Relaxed crystal structures

Li3Mg8Ag (C2/m), relaxed in r2SCAN:
{"group": "C2/m", "cell": {"a": 9.591, "b": 9.609, "c": 5.751, "beta": 114.64}, "sites": [["Li", "2a", 0, 0, 0], ["Li", "4e", 0.25, 0.25, 0], ["Mg", "4i", 0.1742, 0, 0.6789], ["Mg", "4i", 0.3308, 0, 0.306], ["Mg", "8j", 0.0782, 0.2543, 0.3124], ["Ag", "2b", 0, 0.5, 0]]}

LiMg3Zn (Cmcm), relaxed in r2SCAN:
{"group": "Cmcm", "cell": {"a": 4.675, "b": 17.068, "c": 4.675}, "sites": [["Li", "4c", 0, 0.1557, 0.25], ["Mg", "4c", 0, 0.56, 0.25], ["Mg", "4c", 0, 0.7505, 0.25], ["Mg", "4c", 0, 0.9403, 0.25], ["Zn", "4c", 0, 0.3449, 0.25]]}

Li3Mg4Ni (P4/mmm), relaxed in r2SCAN:
{"group": "P4/mmm", "cell": {"a": 3.127, "c": 15.215}, "sites": [["Li", "1a", 0, 0, 0], ["Li", "2g", 0, 0, 0.2701], ["Mg", "2h", 0.5, 0.5, 0.1353], ["Mg", "2h", 0.5, 0.5, 0.404], ["Ni", "1b", 0, 0, 0.5]]}

Li3YMg4 (P4/mmm), relaxed in r2SCAN:
{"group": "P4/mmm", "cell": {"a": 3.461, "c": 14.785}, "sites": [["Li", "1a", 0, 0, 0], ["Li", "2g", 0, 0, 0.2317], ["Y", "1b", 0, 0, 0.5], ["Mg", "2h", 0.5, 0.5, 0.1144], ["Mg", "2h", 0.5, 0.5, 0.3444]]}

LiMgIn (Cmcm), relaxed in r2SCAN:
{"group": "Cmcm", "cell": {"a": 4.579, "b": 11.907, "c": 4.562}, "sites": [["In", "4c", 0, 0.0846, 0.25], ["Li", "4c", 0, 0.4276, 0.25], ["Mg", "4c", 0, 0.7453, 0.25]]}

Li3Mg4Ni (P4/mmm), relaxed in r2SCAN:
{"group": "P4/mmm", "cell": {"a": 6.745, "c": 3.204}, "sites": [["Ni", "1a", 0, 0, 0], ["Li", "1c", 0.5, 0.5, 0], ["Li", "2f", 0, 0.5, 0], ["Mg", "4k", 0.2249, 0.2249, 0.5]]}

Li3ScMg4 (Im-3m), relaxed in r2SCAN:
{"group": "Im-3m", "cell": {"a": 7.06}, "sites": [["Sc", "2a", 0, 0, 0], ["Li", "6b", 0, 0.5, 0.5], ["Mg", "8c", 0.25, 0.25, 0.25]]}
